Relaxed structures from a DFT study of cyclo[CCHCHCHCH] adsorbed on Al-terminated γ-TiAl(110)

They can include metastable forms and reference structures, such as a clean host or a free molecule. Learned potentials proposed many of the starting structures, and made any amorphous part.

A slab (Al48C5H4Ti36), relaxed in rev-vdW-DF2 with the first 48 atoms held:
93
Lattice="12.1905 0 0 -4.0635 11.2331 0 0 0 25" pbc="T T F"
Al 0 1.404 6
Al 4.064 1.404 6
Al 8.127 1.404 6
Al 0 4.212 6
Al 4.064 4.212 6
Al 8.127 4.212 6
Al 0 7.021 6
Al 4.064 7.021 6
Al 8.127 7.021 6
Al 0 9.829 6
Al 4.064 9.829 6
Al 8.127 9.829 6
Ti 2.032 0 7.404
Ti 6.095 0 7.404
Ti 10.159 0 7.404
Ti 2.032 2.808 7.404
Ti 6.095 2.808 7.404
Ti 10.159 2.808 7.404
Ti -2.032 5.617 7.404
Ti 2.032 5.617 7.404
Ti 6.095 5.617 7.404
Ti -2.032 8.425 7.404
Ti 2.032 8.425 7.404
Ti 6.095 8.425 7.404
Al 0 1.404 8.808
Al 4.064 1.404 8.808
Al 8.127 1.404 8.808
Al 0 4.212 8.808
Al 4.064 4.212 8.808
Al 8.127 4.212 8.808
Al 0 7.021 8.808
Al 4.064 7.021 8.808
Al 8.127 7.021 8.808
Al 0 9.829 8.808
Al 4.064 9.829 8.808
Al 8.127 9.829 8.808
Ti 2.032 0 10.212
Ti 6.095 0 10.212
Ti 10.159 0 10.212
Ti 2.032 2.808 10.212
Ti 6.095 2.808 10.212
Ti 10.159 2.808 10.212
Ti -2.032 5.617 10.212
Ti 2.032 5.617 10.212
Ti 6.095 5.617 10.212
Ti -2.032 8.425 10.212
Ti 2.032 8.425 10.212
Ti 6.095 8.425 10.212
Al 0.005 1.398 11.636
Al 4.072 1.435 11.63
Al 8.127 1.376 11.623
Al -0.027 4.183 11.609
Al 8.136 4.209 11.618
Al 4.086 4.257 11.638
Al -0.034 7.034 11.615
Al 8.143 7.026 11.636
Al -0.009 9.833 11.623
Al 4.062 9.795 11.642
Al 8.139 9.842 11.626
Al 4.06 7.009 11.725
Ti 2.081 0.051 13.03
Ti 6.136 2.827 12.993
Ti 10.14 2.754 13.008
Ti 1.86 5.588 12.99
Ti 10.146 5.598 13.027
Ti -2.057 8.446 13.046
Ti 2.001 11.226 13.016
Ti 2.044 2.853 13.081
Ti 6.2 5.654 13.148
Ti 1.975 8.406 13.07
Ti 6.177 8.398 13.103
Ti 6.087 11.185 13.06
Al -0.002 1.407 14.343
Al 8.106 1.37 14.341
Al 8.209 4.149 14.347
Al 4.116 4.307 14.306
Al 3.998 9.798 14.345
Al 8.218 9.893 14.334
Al 4.119 1.456 14.36
Al -0.068 4.179 14.358
Al -0.068 7.015 14.37
Al -0.019 9.845 14.354
Al 8.399 6.974 14.621
Al 3.527 6.984 14.65
H 5.62 8.125 14.917
C 6.136 7.053 15.003
C 5.188 5.908 15.272
C 7.058 7.125 16.207
C 5.601 5.362 16.573
H 7.244 8.114 16.646
H 5.13 4.495 17.043
C 6.663 6.044 17.091
H 7.15 5.825 18.041

A slab (Al48C5H4Ti36), relaxed in rev-vdW-DF2 with the first 48 atoms held:
93
Lattice="12.1905 0 0 -4.0635 11.2331 0 0 0 25" pbc="T T F"
Al 0 1.404 6
Al 4.064 1.404 6
Al 8.127 1.404 6
Al 0 4.212 6
Al 4.064 4.212 6
Al 8.127 4.212 6
Al 0 7.021 6
Al 4.064 7.021 6
Al 8.127 7.021 6
Al 0 9.829 6
Al 4.064 9.829 6
Al 8.127 9.829 6
Ti 2.032 0 7.404
Ti 6.095 0 7.404
Ti 10.159 0 7.404
Ti 2.032 2.808 7.404
Ti 6.095 2.808 7.404
Ti 10.159 2.808 7.404
Ti -2.032 5.617 7.404
Ti 2.032 5.617 7.404
Ti 6.095 5.617 7.404
Ti -2.032 8.425 7.404
Ti 2.032 8.425 7.404
Ti 6.095 8.425 7.404
Al 0 1.404 8.808
Al 4.064 1.404 8.808
Al 8.127 1.404 8.808
Al 0 4.212 8.808
Al 4.064 4.212 8.808
Al 8.127 4.212 8.808
Al 0 7.021 8.808
Al 4.064 7.021 8.808
Al 8.127 7.021 8.808
Al 0 9.829 8.808
Al 4.064 9.829 8.808
Al 8.127 9.829 8.808
Ti 2.032 0 10.212
Ti 6.095 0 10.212
Ti 10.159 0 10.212
Ti 2.032 2.808 10.212
Ti 6.095 2.808 10.212
Ti 10.159 2.808 10.212
Ti -2.032 5.617 10.212
Ti 2.032 5.617 10.212
Ti 6.095 5.617 10.212
Ti -2.032 8.425 10.212
Ti 2.032 8.425 10.212
Ti 6.095 8.425 10.212
Al -0.01 1.409 11.622
Al 8.122 1.406 11.618
Al -0.004 4.209 11.632
Al 4.074 4.202 11.63
Al 8.128 4.213 11.62
Al 0.003 7.021 11.642
Al 4.067 7.008 11.633
Al 8.133 7.027 11.623
Al 4.065 9.822 11.618
Al 8.118 9.831 11.623
Al 4.067 1.399 11.686
Al 0.01 9.844 11.676
Ti 10.127 0.001 13.044
Ti 2.004 2.816 13.033
Ti 10.133 2.811 13.029
Ti 6.134 5.63 13.014
Ti 10.138 5.612 13.033
Ti -2.046 8.437 13.047
Ti 2.051 8.393 13.033
Ti 6.103 8.428 13.03
Ti -2.104 11.219 12.987
Ti 2.084 11.226 13.006
Ti 6.1 2.814 13.054
Ti 2.036 5.574 13.06
Al -0.02 1.409 14.338
Al 4.111 4.249 14.338
Al 4.085 7.005 14.349
Al 4.059 9.804 14.346
Al 8.135 1.414 14.355
Al -0.033 4.193 14.364
Al 8.125 4.22 14.352
Al 0.005 6.984 14.357
Al 8.134 7.029 14.36
Al 8.121 9.844 14.366
Al -0.021 9.694 14.502
Al 5.055 1.702 15.192
H 2.375 0.942 16.007
C 0.238 11.006 15.989
C 3.394 0.828 16.376
H 2.371 10.704 16.623
C 5.522 0.057 16.703
C 4.048 1.727 17.258
C 5.377 1.249 17.457
H 3.618 2.626 17.695
H 6.141 1.72 18.073

A slab (Al48C5H4Ti36), relaxed in rev-vdW-DF2 with the first 48 atoms held:
93
Lattice="12.1905 0 0 -4.0635 11.2331 0 0 0 25" pbc="T T F"
Al 0 1.404 6
Al 4.064 1.404 6
Al 8.127 1.404 6
Al 0 4.212 6
Al 4.064 4.212 6
Al 8.127 4.212 6
Al 0 7.021 6
Al 4.064 7.021 6
Al 8.127 7.021 6
Al 0 9.829 6
Al 4.064 9.829 6
Al 8.127 9.829 6
Ti 2.032 0 7.404
Ti 6.095 0 7.404
Ti 10.159 0 7.404
Ti 2.032 2.808 7.404
Ti 6.095 2.808 7.404
Ti 10.159 2.808 7.404
Ti -2.032 5.617 7.404
Ti 2.032 5.617 7.404
Ti 6.095 5.617 7.404
Ti -2.032 8.425 7.404
Ti 2.032 8.425 7.404
Ti 6.095 8.425 7.404
Al 0 1.404 8.808
Al 4.064 1.404 8.808
Al 8.127 1.404 8.808
Al 0 4.212 8.808
Al 4.064 4.212 8.808
Al 8.127 4.212 8.808
Al 0 7.021 8.808
Al 4.064 7.021 8.808
Al 8.127 7.021 8.808
Al 0 9.829 8.808
Al 4.064 9.829 8.808
Al 8.127 9.829 8.808
Ti 2.032 0 10.212
Ti 6.095 0 10.212
Ti 10.159 0 10.212
Ti 2.032 2.808 10.212
Ti 6.095 2.808 10.212
Ti 10.159 2.808 10.212
Ti -2.032 5.617 10.212
Ti 2.032 5.617 10.212
Ti 6.095 5.617 10.212
Ti -2.032 8.425 10.212
Ti 2.032 8.425 10.212
Ti 6.095 8.425 10.212
Al -0.005 1.402 11.626
Al 4.059 1.382 11.633
Al 8.116 1.398 11.62
Al -0.005 4.21 11.638
Al 4.077 4.192 11.617
Al 8.115 4.238 11.619
Al 0.004 7.01 11.619
Al 4.072 7.03 11.62
Al 8.129 7.05 11.643
Al 4.061 9.83 11.638
Al -0.014 9.825 11.665
Al 8.147 9.834 11.695
Ti 2.06 2.765 13.028
Ti 6.117 2.804 13.013
Ti 10.066 2.854 13.009
Ti 2.109 5.565 13
Ti 6.069 5.639 13.01
Ti 2.016 8.396 13.033
Ti 10.143 0.023 13.061
Ti 10.131 5.668 13.057
Ti -1.964 8.425 13.149
Ti 6.087 8.451 13.087
Ti 2.011 11.225 13.058
Ti -2.051 11.213 13.186
Al -0.156 1.51 14.289
Al 0.008 4.203 14.32
Al 4.091 4.182 14.348
Al 0.144 6.905 14.299
Al 4.062 7.014 14.35
Al 4.12 1.41 14.354
Al 8.103 1.413 14.353
Al 8.092 4.251 14.354
Al 8.051 7.027 14.36
Al 4.037 9.832 14.367
Al 0.285 9.781 14.562
Al 7.927 9.898 14.578
C -2.5 10.277 15.488
H -1.774 8.163 15.713
C -1.559 9.229 15.833
C 2.024 0.186 16.236
H 1.543 1.163 16.265
C -0.568 9.742 16.738
C -0.901 11.091 16.995
H 0.179 9.148 17.266
H 3.699 0.527 17.666

A slab (Al48C5H4Ti36), relaxed in rev-vdW-DF2 with the first 48 atoms held:
93
Lattice="12.1905 0 0 -4.0635 11.2331 0 0 0 25" pbc="T T F"
Al 0 1.404 6
Al 4.064 1.404 6
Al 8.127 1.404 6
Al 0 4.212 6
Al 4.064 4.212 6
Al 8.127 4.212 6
Al 0 7.021 6
Al 4.064 7.021 6
Al 8.127 7.021 6
Al 0 9.829 6
Al 4.064 9.829 6
Al 8.127 9.829 6
Ti 2.032 0 7.404
Ti 6.095 0 7.404
Ti 10.159 0 7.404
Ti 2.032 2.808 7.404
Ti 6.095 2.808 7.404
Ti 10.159 2.808 7.404
Ti -2.032 5.617 7.404
Ti 2.032 5.617 7.404
Ti 6.095 5.617 7.404
Ti -2.032 8.425 7.404
Ti 2.032 8.425 7.404
Ti 6.095 8.425 7.404
Al 0 1.404 8.808
Al 4.064 1.404 8.808
Al 8.127 1.404 8.808
Al 0 4.212 8.808
Al 4.064 4.212 8.808
Al 8.127 4.212 8.808
Al 0 7.021 8.808
Al 4.064 7.021 8.808
Al 8.127 7.021 8.808
Al 0 9.829 8.808
Al 4.064 9.829 8.808
Al 8.127 9.829 8.808
Ti 2.032 0 10.212
Ti 6.095 0 10.212
Ti 10.159 0 10.212
Ti 2.032 2.808 10.212
Ti 6.095 2.808 10.212
Ti 10.159 2.808 10.212
Ti -2.032 5.617 10.212
Ti 2.032 5.617 10.212
Ti 6.095 5.617 10.212
Ti -2.032 8.425 10.212
Ti 2.032 8.425 10.212
Ti 6.095 8.425 10.212
Al -0.002 1.404 11.634
Al 4.073 1.409 11.626
Al 8.128 1.405 11.62
Al 4.057 4.23 11.636
Al 8.126 4.212 11.619
Al 4.053 7.001 11.649
Al 8.121 7.032 11.619
Al 0.009 9.829 11.63
Al 4.064 9.822 11.625
Al 8.12 9.835 11.628
Al 0.011 4.223 11.677
Al 0.008 7.007 11.664
Ti 2.043 0.004 13.033
Ti 6.119 0.008 13.022
Ti 2.059 2.789 13.018
Ti 6.109 2.818 13.028
Ti 10.137 2.795 13.04
Ti 10.103 5.629 12.978
Ti 2.055 8.428 13.036
Ti 6.083 8.422 13.037
Ti -2.05 8.454 13.029
Ti 6.066 11.229 13.031
Ti 6.132 5.623 13.057
Ti 1.962 5.614 13.209
Al 0.001 1.359 14.345
Al 4.106 4.198 14.323
Al 0.027 9.886 14.336
Al 4.082 1.415 14.357
Al 8.129 1.404 14.359
Al 8.155 4.217 14.369
Al 4.07 7.024 14.373
Al 8.149 7.041 14.364
Al 4.055 9.83 14.364
Al 8.118 9.836 14.354
Al -0.113 4.042 14.499
Al -0.001 7.2 14.486
C 0.57 5.355 15.799
H 2.618 4.677 16.362
H -1.332 6.445 16.404
C -0.239 6.426 16.428
C 1.808 5.389 16.512
C 1.785 6.391 17.499
C 0.536 7.018 17.462
H 0.189 7.802 18.134
H 2.597 6.626 18.186

A slab (Al48C5H4Ti36), relaxed in rev-vdW-DF2 with the first 48 atoms held:
93
Lattice="12.1905 0 0 -4.0635 11.2331 0 0 0 25" pbc="T T F"
Al 0 1.404 6
Al 4.064 1.404 6
Al 8.127 1.404 6
Al 0 4.212 6
Al 4.064 4.212 6
Al 8.127 4.212 6
Al 0 7.021 6
Al 4.064 7.021 6
Al 8.127 7.021 6
Al 0 9.829 6
Al 4.064 9.829 6
Al 8.127 9.829 6
Ti 2.032 0 7.404
Ti 6.095 0 7.404
Ti 10.159 0 7.404
Ti 2.032 2.808 7.404
Ti 6.095 2.808 7.404
Ti 10.159 2.808 7.404
Ti -2.032 5.617 7.404
Ti 2.032 5.617 7.404
Ti 6.095 5.617 7.404
Ti -2.032 8.425 7.404
Ti 2.032 8.425 7.404
Ti 6.095 8.425 7.404
Al 0 1.404 8.808
Al 4.064 1.404 8.808
Al 8.127 1.404 8.808
Al 0 4.212 8.808
Al 4.064 4.212 8.808
Al 8.127 4.212 8.808
Al 0 7.021 8.808
Al 4.064 7.021 8.808
Al 8.127 7.021 8.808
Al 0 9.829 8.808
Al 4.064 9.829 8.808
Al 8.127 9.829 8.808
Ti 2.032 0 10.212
Ti 6.095 0 10.212
Ti 10.159 0 10.212
Ti 2.032 2.808 10.212
Ti 6.095 2.808 10.212
Ti 10.159 2.808 10.212
Ti -2.032 5.617 10.212
Ti 2.032 5.617 10.212
Ti 6.095 5.617 10.212
Ti -2.032 8.425 10.212
Ti 2.032 8.425 10.212
Ti 6.095 8.425 10.212
Al 0.009 1.413 11.619
Al 4.065 1.433 11.643
Al 8.131 1.393 11.618
Al -0.002 4.214 11.638
Al -0.011 7.014 11.62
Al 4.059 7.019 11.626
Al 8.123 6.998 11.633
Al 4.059 9.826 11.638
Al 8.14 9.808 11.617
Al -0.012 9.854 11.619
Al 4.084 4.217 11.694
Al 8.113 4.208 11.664
Ti 2.005 0.021 13.01
Ti 10.143 2.779 13.032
Ti -2.01 8.421 13.013
Ti 6.123 8.381 13.029
Ti 1.94 8.47 13.009
Ti 6.173 11.182 13
Ti 6.068 0.051 13.057
Ti 2.023 2.834 13.087
Ti 6.163 2.809 13.149
Ti 2.017 5.639 13.062
Ti 10.136 5.608 13.059
Ti 6.078 5.597 13.184
Al 8.271 1.288 14.297
Al -0.002 1.398 14.35
Al 3.909 7.126 14.29
Al 4.071 9.819 14.32
Al 8.155 9.799 14.348
Al 3.986 1.409 14.359
Al -0.027 4.216 14.366
Al -0.024 7.028 14.353
Al 8.182 7.027 14.354
Al -0.034 9.867 14.354
Al 8.413 4.163 14.564
Al 3.864 4.28 14.577
C 5.63 4.65 15.486
H 6.352 2.535 15.711
C 6.567 3.6 15.832
C 6.09 5.791 16.236
H 5.612 6.769 16.265
C 7.558 4.11 16.738
C 7.227 5.46 16.996
H 8.304 3.514 17.266
H 7.764 6.127 17.669
